Relaxed structures: P-31m Li2ZrF6(10-10) on P3221 SiO2(10-11)

3 cells of Li2ZrF6(10-10) on 2 of SiO2(10-11), with [1-210] along [1-210]; the film is strained by −0.6% and −1.1% in the plane and +1.1% along its normal. The learned potential PET-MAD placed the film on the substrate, for up to three pairs of terminations. DFT then relaxed up to 6 Å on each side of the interface, with the rest of the substrate held and the rest of the film rigid, and the same atoms of each slab alone.

The interface (90 F, 30 Li, 72 O, 36 Si and 15 Zr atoms), relaxed in r2SCAN+rVV10:
243
Lattice="4.874 0 0 0 13.6808 0 0 0 53.76" pbc="T T F"
O 3.217 0.142 6.811
O 0.78 6.982 6.811
O 3.18 5.485 6.958
O 0.743 12.325 6.958
Si 2.142 6.693 7.422
Si 4.579 13.533 7.422
O 1.702 3.316 7.543
O 4.139 10.157 7.543
Si 2.88 4.304 8.001
Si 0.443 11.144 8.001
O 0.51 1.047 8.156
O 2.947 7.887 8.156
Si 0.67 2.579 8.549
Si 3.107 9.419 8.549
O 4.133 3.442 8.566
O 1.696 10.282 8.566
O 1.983 5.482 9
O 4.42 12.323 9
O 1.455 2.608 9.998
O 3.892 9.449 9.998
O 3.413 0.697 10.369
Si 1.172 5.924 10.39
O 0.976 7.538 10.369
Si 3.609 12.764 10.39
O 4.59 5.261 10.591
O 2.153 12.101 10.591
Si 2.519 1.904 11.008
Si 0.082 8.745 11.008
O 3.544 3.045 11.587
O 2.13 5.372 11.566
O 1.107 9.886 11.587
O 4.567 12.213 11.566
Si 3.569 4.657 11.714
Si 1.132 11.497 11.714
O 1.675 1.264 12.224
O 4.112 8.105 12.224
O 4.112 5.041 13.182
O 1.675 11.881 13.182
Si 1.132 1.648 13.692
Si 3.569 8.488 13.692
O 1.107 3.26 13.819
O 3.544 10.1 13.819
O 4.529 1.033 13.887
O 2.092 7.874 13.887
Si 0.173 4.455 14.364
Si 2.61 11.295 14.364
O 2.092 1.036 14.84
O 4.529 7.876 14.84
O 1.107 5.65 14.909
O 3.544 12.49 14.909
Si 3.569 0.421 15.035
Si 1.132 7.262 15.035
O 4.112 3.869 15.545
O 1.675 10.709 15.545
O 4.112 0.805 16.504
O 1.675 7.645 16.504
Si 3.569 4.253 17.014
Si 1.132 11.093 17.014
O 3.544 5.864 17.14
O 1.107 12.705 17.14
O 2.092 3.638 17.209
O 4.529 10.478 17.209
Si 0.173 0.219 17.685
Si 2.61 7.059 17.685
O 1.107 1.414 18.23
O 4.529 3.641 18.162
O 3.544 8.255 18.23
O 2.092 10.481 18.162
Si 1.132 3.026 18.357
Si 3.569 9.866 18.357
O 1.675 6.474 18.867
O 4.112 13.314 18.867
O 1.675 3.41 19.825
O 4.112 10.25 19.825
Si 1.102 6.861 20.324
Si 3.642 0.043 20.355
O 3.643 1.66 20.377
O 4.486 6.267 20.463
O 1.068 8.473 20.517
O 2.18 13.124 20.668
Si 2.677 2.82 20.944
Si 0.171 9.708 21.028
O 3.575 4.032 21.493
O 2.069 6.25 21.459
O 1.146 10.883 21.549
O 4.604 13.129 21.51
Si 3.553 5.643 21.634
Si 1.185 12.489 21.766
O 1.799 2.131 22.111
O 4.125 9.244 22.29
O 4.136 6.047 23.069
O 1.593 12.761 23.309
Si 1.177 2.664 23.5
O 1.185 4.267 23.463
O 4.588 1.973 23.635
Si 3.749 9.474 23.834
O 3.338 10.997 24.14
Si 0.074 5.225 24.23
O 2.591 8.431 24.236
Si 2.505 12.331 24.58
O 2.09 2.007 24.691
Si 3.589 1.461 24.765
O 0.163 9.142 24.806
O 3.606 13.519 24.817
O 0.906 6.483 24.946
Si 1.297 7.998 25.056
O 4.147 4.353 25.231
O 1.655 12.141 25.948
F 4.196 1.814 26.224
Li 0.41 10.644 26.31
F 1.617 8.282 26.639
Li 4.719 4.767 26.903
F 3.34 6.294 26.919
F 3.591 10.685 26.859
Li 0.455 0.433 26.954
F 1.559 3.575 26.968
F 2.329 0.548 27.389
Zr 2.562 12.002 27.98
F 4.405 12.934 28.045
F 1.077 10.634 28.07
F 3.919 3.819 28.343
F 0.865 6 28.296
Zr 2.384 2.506 28.368
F 4.032 8.423 28.369
F 0.535 1.658 28.533
Zr 2.531 7.148 28.46
Li 0.046 9.714 29.468
F 3.32 10.834 29.476
F 1.604 8.485 29.646
F 1.697 12.93 29.585
Li 0.041 4.836 29.73
Li 0.027 0.305 29.783
F 3.226 1.383 29.825
F 1.643 3.726 29.773
F 3.299 5.973 29.83
Li 2.454 9.53 31.091
F 0.811 10.596 31.129
Li 2.446 0.271 31.172
F 0.831 1.395 31.212
F 4.085 3.782 31.169
Li 2.451 4.849 31.211
F 0.847 6.004 31.15
F 4.047 8.34 31.182
F 4.089 12.903 31.167
F 3.245 1.418 32.594
Zr 0.009 2.603 32.594
F 1.646 3.791 32.594
F 3.245 5.979 32.594
Zr 0.009 7.163 32.594
F 1.646 8.351 32.594
F 3.245 10.539 32.594
Zr 0.009 11.724 32.594
F 1.646 12.911 32.594
Li 2.446 0.323 34.027
F 0.809 1.432 34.031
F 4.081 3.775 34.03
Li 2.446 4.883 34.027
F 0.809 5.993 34.031
F 4.081 8.336 34.03
Li 2.446 9.444 34.027
F 0.809 10.553 34.031
F 4.081 12.896 34.03
F 3.245 1.436 35.449
F 3.245 5.997 35.449
F 3.245 10.557 35.449
Li 0.008 0.324 35.456
F 1.645 3.778 35.458
Li 0.008 4.884 35.456
F 1.645 8.338 35.458
Li 0.008 9.444 35.456
F 1.645 12.898 35.458
F 0.808 1.418 36.89
Zr 2.446 2.603 36.89
F 4.083 3.791 36.89
F 0.808 5.979 36.89
Zr 2.446 7.163 36.89
F 4.083 8.351 36.89
F 0.808 10.539 36.89
Zr 2.446 11.724 36.89
F 4.083 12.911 36.89
Li 0.009 0.323 38.323
F 3.246 1.432 38.327
F 1.644 3.775 38.326
Li 0.009 4.883 38.323
F 3.246 5.993 38.327
F 1.644 8.336 38.326
Li 0.009 9.444 38.323
F 3.246 10.553 38.327
F 1.644 12.896 38.326
F 0.808 1.436 39.745
F 0.808 5.997 39.745
F 0.808 10.557 39.745
Li 2.445 0.324 39.752
F 4.082 3.778 39.754
Li 2.445 4.884 39.752
F 4.082 8.338 39.754
Li 2.445 9.444 39.752
F 4.082 12.898 39.754
F 3.245 1.418 41.186
Zr 0.009 2.603 41.186
F 1.646 3.791 41.186
F 3.245 5.979 41.186
Zr 0.009 7.163 41.186
F 1.646 8.351 41.186
F 3.245 10.539 41.186
Zr 0.009 11.724 41.186
F 1.646 12.911 41.186
Li 2.447 0.321 42.629
F 0.817 1.426 42.617
F 4.074 3.779 42.618
Li 2.447 4.881 42.629
F 0.817 5.986 42.617
F 4.074 8.339 42.618
Li 2.447 9.441 42.629
F 0.817 10.547 42.617
F 4.074 12.899 42.618
Li 0.009 0.326 44.02
Li 0.009 4.886 44.02
Li 0.009 9.446 44.02
F 3.251 1.437 44.079
F 1.639 3.771 44.08
F 3.251 5.997 44.079
F 1.639 8.331 44.08
F 3.251 10.557 44.079
F 1.639 12.891 44.08
F 0.84 1.383 45.494
Zr 2.445 2.604 45.531
F 4.048 3.825 45.497
F 0.84 5.944 45.494
Zr 2.445 7.164 45.531
F 4.048 8.386 45.497
F 0.84 10.504 45.494
Zr 2.445 11.724 45.531
F 4.048 12.946 45.497
Li 0.008 0.325 46.772
Li 0.008 4.885 46.772
Li 0.008 9.445 46.772
F 3.398 1.528 46.936
F 1.491 3.68 46.935
F 3.398 6.088 46.936
F 1.491 8.24 46.935
F 3.398 10.648 46.936
F 1.491 12.801 46.935

The strained slab of P-31m Li2ZrF6(10-10) alone (90 F, 30 Li and 15 Zr atoms), relaxed in r2SCAN+rVV10:
135
Lattice="4.874 0 0 0 13.6808 0 0 0 33.6" pbc="T T F"
F 3.389 1.527 6.762
F 1.503 3.687 6.763
F 3.389 6.088 6.763
F 1.502 8.247 6.763
F 3.389 10.647 6.761
F 1.503 12.808 6.762
Li 0.009 0.327 6.915
Li 0.009 4.887 6.916
Li 0.008 9.447 6.916
F 0.84 1.386 8.199
Zr 2.446 2.607 8.165
F 4.052 3.827 8.199
F 0.84 5.946 8.2
Zr 2.446 7.167 8.166
F 4.051 8.388 8.2
F 0.84 10.507 8.199
Zr 2.446 11.727 8.165
F 4.052 12.948 8.199
F 3.254 1.441 9.618
F 1.639 3.772 9.619
F 3.254 6.001 9.618
F 1.639 8.332 9.619
F 3.254 10.562 9.618
F 1.639 12.893 9.618
Li 0.009 0.326 9.669
Li 0.009 4.886 9.669
Li 0.009 9.447 9.669
Li 2.447 0.326 11.056
F 0.819 1.43 11.076
F 4.075 3.783 11.077
Li 2.447 4.886 11.056
F 0.819 5.99 11.077
F 4.075 8.343 11.077
Li 2.447 9.447 11.056
F 0.819 10.55 11.076
F 4.075 12.903 11.077
F 3.246 1.421 12.505
Zr 0.01 2.606 12.505
F 1.647 3.793 12.505
F 3.246 5.981 12.505
Zr 0.01 7.166 12.505
F 1.647 8.354 12.505
F 3.246 10.542 12.505
Zr 0.01 11.726 12.505
F 1.647 12.914 12.505
Li 2.446 0.326 13.938
F 0.81 1.435 13.942
F 4.082 3.778 13.941
Li 2.446 4.886 13.938
F 0.81 5.995 13.942
F 4.082 8.338 13.941
Li 2.446 9.446 13.938
F 0.81 10.556 13.942
F 4.082 12.899 13.941
Li 0.009 0.327 15.367
F 3.246 1.439 15.359
F 1.646 3.78 15.368
Li 0.009 4.887 15.367
F 3.246 6 15.359
F 1.646 8.341 15.368
Li 0.009 9.447 15.367
F 3.246 10.56 15.359
F 1.646 12.901 15.368
F 0.809 1.421 16.801
Zr 2.447 2.606 16.801
F 4.084 3.793 16.801
F 0.809 5.981 16.801
Zr 2.447 7.166 16.801
F 4.084 8.354 16.801
F 0.809 10.542 16.801
Zr 2.447 11.726 16.801
F 4.084 12.914 16.801
Li 0.009 0.326 18.234
F 3.247 1.435 18.238
F 1.645 3.778 18.237
Li 0.009 4.886 18.234
F 3.247 5.995 18.238
F 1.645 8.338 18.237
Li 0.009 9.446 18.234
F 3.247 10.556 18.238
F 1.645 12.899 18.237
Li 2.446 0.327 19.663
F 0.809 1.439 19.655
F 4.083 3.78 19.664
Li 2.446 4.887 19.663
F 0.809 6 19.655
F 4.083 8.341 19.664
Li 2.446 9.447 19.663
F 0.809 10.56 19.655
F 4.083 12.901 19.664
F 3.246 1.421 21.096
Zr 0.01 2.606 21.097
F 1.647 3.793 21.097
F 3.246 5.981 21.096
Zr 0.01 7.166 21.097
F 1.647 8.354 21.097
F 3.246 10.542 21.096
Zr 0.01 11.726 21.097
F 1.647 12.914 21.097
Li 2.448 0.324 22.54
F 0.818 1.429 22.527
F 4.075 3.781 22.529
Li 2.448 4.884 22.54
F 0.818 5.989 22.527
F 4.075 8.342 22.529
Li 2.448 9.444 22.54
F 0.818 10.549 22.527
F 4.075 12.902 22.529
Li 0.01 0.329 23.931
Li 0.01 4.889 23.931
Li 0.01 9.449 23.931
F 3.252 1.44 23.989
F 1.641 3.773 23.991
F 3.252 6 23.989
F 1.641 8.334 23.991
F 3.252 10.56 23.989
F 1.641 12.894 23.991
F 0.841 1.386 25.405
Zr 2.446 2.607 25.442
F 4.049 3.828 25.407
F 0.841 5.946 25.405
Zr 2.446 7.167 25.442
F 4.049 8.388 25.407
F 0.841 10.507 25.405
Zr 2.446 11.727 25.442
F 4.049 12.949 25.407
Li 0.009 0.328 26.683
Li 0.009 4.888 26.683
Li 0.009 9.448 26.683
F 3.399 1.53 26.847
F 1.492 3.683 26.846
F 3.399 6.091 26.847
F 1.492 8.243 26.846
F 3.399 10.651 26.847
F 1.492 12.803 26.846

The interface (90 F, 30 Li, 72 O, 36 Si and 15 Zr atoms), relaxed in r2SCAN+rVV10:
243
Lattice="4.874 0 0 0 13.6808 0 0 0 56" pbc="T T F"
O 4.256 2.595 6.974
O 1.819 9.435 6.974
Si 3.633 3.105 8.268
Si 1.196 9.945 8.268
O 3.651 4.836 8.467
O 1.214 11.677 8.467
O 2.072 2.795 8.655
O 4.509 9.635 8.655
Si 3.029 5.871 9.43
Si 0.592 12.712 9.43
O 1.151 0.482 9.525
O 3.588 7.322 9.525
Si 1.095 2.146 9.717
O 4.458 2.668 9.663
Si 3.532 8.986 9.717
O 2.021 9.509 9.663
O 1.733 5.514 10.272
O 4.17 12.354 10.272
O 1.631 2.411 11.224
O 4.068 9.251 11.224
Si 1.123 5.906 11.746
Si 3.56 12.747 11.746
O 3.544 0.659 11.849
O 4.487 5.304 11.841
O 1.107 7.499 11.849
O 2.05 12.145 11.841
Si 2.595 1.862 12.375
Si 0.158 8.702 12.375
O 3.544 3.045 12.921
O 2.075 5.252 12.861
O 1.107 9.886 12.921
O 4.512 12.092 12.861
Si 3.569 4.657 13.047
Si 1.132 11.497 13.047
O 1.675 1.264 13.557
O 4.112 8.105 13.557
O 4.112 5.041 14.515
O 1.675 11.881 14.515
Si 1.132 1.648 15.025
Si 3.569 8.488 15.025
O 4.529 1.033 15.22
O 1.107 3.26 15.152
O 2.092 7.874 15.22
O 3.544 10.1 15.152
Si 0.173 4.455 15.697
Si 2.61 11.295 15.697
O 2.092 1.036 16.174
O 1.107 5.65 16.242
O 4.529 7.876 16.174
O 3.544 12.49 16.242
Si 3.569 0.421 16.369
Si 1.132 7.262 16.369
O 4.112 3.869 16.879
O 1.675 10.709 16.879
O 4.112 0.805 17.837
O 1.675 7.645 17.837
Si 3.569 4.253 18.347
Si 1.132 11.093 18.347
O 2.092 3.638 18.542
O 3.544 5.864 18.474
O 4.529 10.478 18.542
O 1.107 12.705 18.474
Si 0.173 0.219 19.019
Si 2.61 7.059 19.019
O 4.529 3.641 19.495
O 2.092 10.481 19.495
O 1.107 1.414 19.564
O 3.544 8.255 19.564
Si 1.132 3.026 19.69
Si 3.569 9.866 19.69
O 1.675 6.474 20.2
O 4.112 13.314 20.2
O 1.675 3.41 21.159
O 4.112 10.25 21.159
Si 1.103 6.813 21.666
Si 3.612 13.655 21.692
O 3.552 1.59 21.762
O 4.506 6.161 21.803
O 1.037 8.417 21.845
O 2.17 12.972 21.923
Si 2.606 2.766 22.319
Si 0.099 9.617 22.378
O 2.072 6.185 22.801
O 4.608 13.089 22.836
O 3.526 3.954 22.9
Si 3.554 5.569 22.967
O 1.051 10.787 22.956
Si 1.175 12.398 23.061
O 1.705 2.107 23.484
O 3.985 9.019 23.518
O 4.152 5.969 24.409
O 1.746 12.743 24.535
Si 1.278 2.435 25.006
Si 3.534 9.317 25.046
O 1.026 4.031 25.074
O 3.608 10.942 25.194
O 4.834 1.566 25.311
O 2.065 8.733 25.384
Si 0.14 5.266 25.577
Si 2.632 12.11 25.729
O 2.406 2.03 26.07
O 4.483 8.6 26.123
O 1.099 6.386 26.209
Si 3.761 1.247 26.465
Si 1.074 8.008 26.462
O 3.386 13.317 26.492
F 3.918 4.628 26.55
F 1.675 11.343 26.733
O 4.197 1.617 27.958
O 1.391 8.257 28.016
F 1.225 3.804 28.152
Li 2.777 5.002 28.243
F 4.156 6.393 28.288
F 4.224 10.784 28.274
Li 2.815 9.55 28.437
F 1.052 13.091 28.423
Li 2.667 0.257 28.577
Zr 0.269 2.658 29.503
F 3.59 3.933 29.582
Zr 0.406 7.299 29.65
F 1.937 1.525 29.686
F 1.923 5.996 29.651
F 3.687 8.559 29.743
F 1.885 10.58 29.684
Zr 0.284 11.798 29.73
F 3.486 12.937 29.813
F 4.371 1.499 30.986
F 1.081 3.813 30.985
F 4.423 6.1 31.044
Li 2.758 4.922 31.074
F 1.195 8.442 31.113
Li 2.73 0.433 31.191
Li 2.794 9.528 31.188
F 4.375 10.647 31.195
F 1.111 12.968 31.163
Li 0.312 0.416 32.536
F 3.56 3.834 32.529
Li 0.329 4.932 32.481
F 1.969 6.053 32.542
F 1.935 1.508 32.564
F 3.595 8.408 32.568
Li 0.337 9.51 32.569
F 1.952 10.616 32.562
F 3.565 12.999 32.577
F 4.4 1.488 33.983
Zr 2.764 2.675 33.983
F 1.125 3.86 33.983
F 4.4 6.048 33.983
Zr 2.764 7.236 33.983
F 1.125 8.42 33.983
F 4.4 10.608 33.983
Zr 2.764 11.796 33.983
F 1.125 12.981 33.983
Li 0.326 0.395 35.416
F 1.961 1.503 35.419
F 3.563 3.846 35.42
Li 0.326 4.956 35.416
F 1.961 6.064 35.419
F 3.563 8.406 35.42
Li 0.326 9.516 35.416
F 1.961 10.624 35.419
F 3.563 12.967 35.42
Li 2.762 0.394 36.845
F 4.399 1.501 36.846
F 1.125 3.842 36.837
Li 2.762 4.955 36.845
F 4.399 6.061 36.846
F 1.125 8.402 36.837
Li 2.762 9.515 36.845
F 4.399 10.621 36.846
F 1.125 12.963 36.837
F 1.963 1.488 38.279
Zr 0.327 2.675 38.279
F 3.562 3.86 38.279
F 1.963 6.048 38.279
Zr 0.327 7.236 38.279
F 3.562 8.42 38.279
F 1.963 10.608 38.279
Zr 0.327 11.796 38.279
F 3.562 12.981 38.279
Li 2.763 0.395 39.712
F 4.398 1.503 39.715
F 1.126 3.846 39.716
Li 2.763 4.956 39.712
F 4.398 6.064 39.715
F 1.126 8.406 39.716
Li 2.763 9.516 39.712
F 4.398 10.624 39.715
F 1.126 12.967 39.716
Li 0.325 0.394 41.14
F 1.962 1.501 41.142
F 3.562 3.842 41.133
Li 0.325 4.955 41.14
F 1.962 6.061 41.142
F 3.562 8.402 41.133
Li 0.325 9.515 41.14
F 1.962 10.621 41.142
F 3.562 12.963 41.133
F 4.4 1.488 42.575
Zr 2.764 2.675 42.575
F 1.125 3.86 42.574
F 4.4 6.048 42.575
Zr 2.764 7.236 42.575
F 1.125 8.42 42.574
F 4.4 10.608 42.575
Zr 2.764 11.796 42.575
F 1.125 12.981 42.574
Li 0.327 0.397 44.018
F 1.954 1.5 44.006
F 3.571 3.852 44.005
Li 0.327 4.958 44.018
F 1.954 6.06 44.006
F 3.571 8.413 44.005
Li 0.327 9.518 44.018
F 1.954 10.62 44.006
F 3.571 12.973 44.005
Li 2.763 0.392 45.409
Li 2.763 4.953 45.409
Li 2.763 9.513 45.409
F 4.394 1.508 45.469
F 1.131 3.842 45.467
F 4.394 6.068 45.469
F 1.131 8.402 45.467
F 4.394 10.628 45.469
F 1.131 12.962 45.467
F 1.928 1.453 46.885
Zr 0.325 2.675 46.92
F 3.595 3.895 46.883
F 1.928 6.013 46.885
Zr 0.325 7.235 46.92
F 3.595 8.455 46.883
F 1.928 10.574 46.885
Zr 0.325 11.795 46.92
F 3.595 13.016 46.883
Li 2.762 0.393 48.161
Li 2.762 4.954 48.161
Li 2.762 9.514 48.161
F 4.245 1.598 48.323
F 1.278 3.751 48.325
F 4.245 6.159 48.323
F 1.278 8.311 48.325
F 4.245 10.719 48.323
F 1.278 12.871 48.325
